Relaxed crystal structures

NiZrWN4 (I4/mcm), relaxed in r2SCAN:
{"group": "I4/mcm", "cell": {"a": 5.551, "c": 10.19}, "sites": [["Ni", "4d", 0, 0.5, 0], ["Zr", "4c", 0, 0, 0], ["W", "4b", 0, 0.5, 0.25], ["N", "16l", 0.1778, 0.6778, 0.1242]]}

NiZrWN4 (P2/c), relaxed in r2SCAN:
{"group": "P2/c", "cell": {"a": 5.835, "b": 5.555, "c": 5.912, "beta": 117.26}, "sites": [["W", "2e", 0, 0.1438, 0.25], ["Zr", "2f", 0.5, 0.642, 0.25], ["Ni", "2e", 0, 0.6263, 0.25], ["N", "4g", 0.1778, 0.8746, 0.1648], ["N", "4g", 0.7358, 0.384, 0.1724]]}

NiZrWN4 (P4122), relaxed in r2SCAN:
{"group": "P4_122", "cell": {"a": 6.135, "c": 8.663}, "sites": [["Ni", "4a", 0, 0.2397, 0], ["Zr", "4b", 0.5, 0.221, 0], ["W", "4c", 0.254, 0.254, 0.375], ["N", "8d", 1.0116, 0.2403, 0.2472], ["N", "8d", 0.51, 0.2476, 0.2517]]}

NiZrWN4 (P4122), no spin, relaxed in r2SCAN:
{"group": "P4_122", "cell": {"a": 6.152, "c": 8.455}, "sites": [["Ni", "4a", 0, 0.2351, 0], ["Zr", "4b", 0.5, 0.2145, 0], ["W", "4c", 0.2546, 0.2546, 0.375], ["N", "8d", 1.0095, 0.2332, 0.2419], ["N", "8d", 0.513, 0.2463, 0.2551]]}

NiZrWN4 (Pnma), relaxed in r2SCAN:
{"group": "Pnma", "cell": {"a": 10.914, "b": 6.271, "c": 5.059}, "sites": [["Ni", "4a", 0, 0, 0], ["Zr", "4c", 0.2718, 0.25, 0.9709], ["W", "4c", 0.0833, 0.25, 0.4168], ["N", "4c", 0.0856, 0.25, 0.7833], ["N", "4c", 0.4282, 0.25, 0.2357], ["N", "8d", 0.1647, 0.0228, 0.2539]]}

NiZrWN4 (Cmcm), relaxed in r2SCAN:
{"group": "Cmcm", "cell": {"a": 6.017, "b": 8.864, "c": 6.61}, "sites": [["Zr", "4a", 0, 0, 0], ["W", "4c", 0, 0.3613, 0.25], ["Ni", "4c", 0, 0.6639, 0.25], ["N", "8f", 0, 0.2465, 0.0211], ["N", "8g", 0.2501, 0.4939, 0.25]]}

NiZrWN4 (P2/c), relaxed in r2SCAN:
{"group": "P2/c", "cell": {"a": 5.371, "b": 6.19, "c": 5.657, "beta": 115.8}, "sites": [["W", "2e", 0, 0.1496, 0.25], ["Zr", "2e", 0, 0.6478, 0.25], ["Ni", "2f", 0.5, 0.11, 0.25], ["N", "4g", 0.2243, 0.8927, 0.1525], ["N", "4g", 0.2202, 0.3487, 0.1744]]}

NiZrWN4 (P-1), relaxed in r2SCAN:
{"group": "P-1", "cell": {"a": 5.655, "b": 5.884, "c": 5.806, "alpha": 88.67, "beta": 118.5, "gamma": 87.87}, "sites": [["W", "2i", 0.0443, 0.1361, 0.2802], ["Zr", "2i", 0.5051, 0.6332, 0.2397], ["Ni", "2i", 0.5005, 0.1384, 0.2523], ["N", "2i", 0.2253, 0.9224, 0.1659], ["N", "2i", 0.7813, 0.9038, 0.3374], ["N", "2i", 0.7204, 0.3496, 0.1923], ["N", "2i", 0.2743, 0.3705, 0.2996]]}

NiZrWN4 (P-1), relaxed in r2SCAN:
{"group": "P-1", "cell": {"a": 8.284, "b": 8.024, "c": 5.897, "alpha": 69.85, "beta": 68.54, "gamma": 89.62}, "sites": [["W", "2i", 0.9663, 0.8118, 0.7492], ["W", "2i", 0.4595, 0.805, 0.7647], ["Zr", "2i", 0.9397, 0.3093, 0.7577], ["Zr", "2i", 0.4356, 0.3045, 0.7545], ["Ni", "2i", 0.191, 0.0558, 0.7382], ["Ni", "2i", 0.6904, 0.5684, 0.7381], ["N", "2i", 0.187, 0.807, 0.7626], ["N", "2i", 0.6815, 0.8, 0.7753], ["N", "2i", 0.1574, 0.2534, 0.8725], ["N", "2i", 0.6619, 0.3067, 0.8553], ["N", "2i", 0.9806, 0.0734, 0.6656], ["N", "2i", 0.4323, 0.0587, 0.694], ["N", "2i", 0.935, 0.5899, 0.6842], ["N", "2i", 0.4759, 0.5895, 0.6752]]}

NiZrWN4 (Imma), relaxed in r2SCAN:
{"group": "Imma", "cell": {"a": 6.332, "b": 6.087, "c": 8.534}, "sites": [["Ni", "4a", 0, 0, 0], ["Zr", "4d", 0.25, 0.25, 0.75], ["W", "4e", 0, 0.25, 0.3722], ["N", "8h", 0, -0.0026, 0.2447], ["N", "8i", 0.2538, 0.25, 0.006]]}

NiZrWN4 (P1), relaxed in r2SCAN:
{"group": "P1", "cell": {"a": 8.253, "b": 8.045, "c": 5.875, "alpha": 69.94, "beta": 69.35, "gamma": 89.67}, "sites": [["W", "1a", 0.2146, 0.8201, 0.7443], ["W", "1a", 0.7115, 0.8177, 0.7478], ["Zr", "1a", 0.177, 0.3185, 0.745], ["Zr", "1a", 0.6861, 0.3135, 0.7504], ["Ni", "1a", 0.4326, 0.0644, 0.7392], ["Ni", "1a", 0.9342, 0.5783, 0.7276], ["N", "1a", 0.4355, 0.8196, 0.7593], ["N", "1a", 0.9352, 0.811, 0.7544], ["N", "1a", 0.4069, 0.2733, 0.8448], ["N", "1a", 0.9022, 0.3156, 0.8679], ["N", "1a", 0.2089, 0.0637, 0.7046], ["N", "1a", 0.683, 0.0798, 0.6614], ["N", "1a", 0.1822, 0.5975, 0.6579], ["N", "1a", 0.7155, 0.5997, 0.677], ["W", "1a", 0.8351, 0.1941, 0.2489], ["W", "1a", 0.3371, 0.1909, 0.2172], ["Zr", "1a", 0.8188, 0.6999, 0.2336], ["Zr", "1a", 0.313, 0.6881, 0.2375], ["Ni", "1a", 0.5618, 0.9461, 0.2496], ["Ni", "1a", 0.0594, 0.4303, 0.2547], ["N", "1a", 0.564, 0.1943, 0.2165], ["N", "1a", 0.0657, 0.1963, 0.2298], ["N", "1a", 0.5936, 0.7445, 0.1258], ["N", "1a", 0.0939, 0.6896, 0.123], ["N", "1a", 0.781, 0.9413, 0.3015], ["N", "1a", 0.3131, 0.9325, 0.3176], ["N", "1a", 0.8119, 0.4166, 0.3222], ["N", "1a", 0.2764, 0.4052, 0.3117]]}

NiZrWN4 (Pnma), no spin, relaxed in r2SCAN:
{"group": "Pnma", "cell": {"a": 10.651, "b": 6.274, "c": 5.044}, "sites": [["Ni", "4a", 0, 0, 0], ["Zr", "4c", 0.2697, 0.25, 0.9461], ["W", "4c", 0.0768, 0.25, 0.4041], ["N", "4c", 0.0776, 0.25, 0.7784], ["N", "4c", 0.417, 0.25, 0.2313], ["N", "8d", 0.157, 0.0214, 0.2299]]}

MgZrWN4 (P4122), no spin, relaxed in r2SCAN:
{"group": "P4_122", "cell": {"a": 6.214, "c": 8.787}, "sites": [["Mg", "4a", 0, 0.2323, 0], ["Zr", "4b", 0.5, 0.2287, 0], ["W", "4c", 0.2565, 0.2565, 0.375], ["N", "8d", 1.0118, 0.2511, 0.2536], ["N", "8d", 0.5059, 0.2527, 0.2488]]}

MgZrWN4 (P-1), no spin, relaxed in r2SCAN:
{"group": "P-1", "cell": {"a": 8.829, "b": 8.361, "c": 5.634, "alpha": 68.01, "beta": 66.14, "gamma": 90.07}, "sites": [["W", "2i", 0.2178, 0.8095, 0.7501], ["W", "2i", 0.7302, 0.8239, 0.7496], ["Zr", "2i", 0.1804, 0.292, 0.7496], ["Zr", "2i", 0.6792, 0.3245, 0.7503], ["Mg", "2i", 0.4389, 0.0619, 0.7491], ["Mg", "2i", 0.9296, 0.5571, 0.7896], ["N", "2i", 0.4217, 0.8089, 0.7562], ["N", "2i", 0.927, 0.8136, 0.7738], ["N", "2i", 0.4095, 0.2776, 0.8476], ["N", "2i", 0.9105, 0.2968, 0.8458], ["N", "2i", 0.2145, 0.0602, 0.6837], ["N", "2i", 0.6847, 0.0702, 0.7163], ["N", "2i", 0.1813, 0.5774, 0.7071], ["N", "2i", 0.7226, 0.595, 0.6945]]}

NiZrWN4 (Pnma), relaxed in r2SCAN:
{"group": "Pnma", "cell": {"a": 11.601, "b": 3.748, "c": 7.685}, "sites": [["Ni", "4c", 0.1531, 0.25, 0.0708], ["Zr", "4c", 0.4583, 0.25, 0.8319], ["W", "4c", 0.3345, 0.25, 0.3221], ["N", "4c", 0.1207, 0.25, 0.8237], ["N", "4c", 0.1746, 0.25, 0.3119], ["N", "4c", 0.3801, 0.25, 0.5634], ["N", "4c", 0.4414, 0.25, 0.1133]]}

MgZrWN4 (Pnma), no spin, relaxed in r2SCAN:
{"group": "Pnma", "cell": {"a": 10.319, "b": 3.641, "c": 9.926}, "sites": [["Mg", "4c", 0.1024, 0.25, 0.0576], ["Zr", "4c", 0.4534, 0.25, 0.8773], ["W", "4c", 0.3367, 0.25, 0.2828], ["N", "4c", 0.1061, 0.25, 0.7636], ["N", "4c", 0.1577, 0.25, 0.2673], ["N", "4c", 0.3827, 0.25, 0.464], ["N", "4c", 0.4274, 0.25, 0.0825]]}
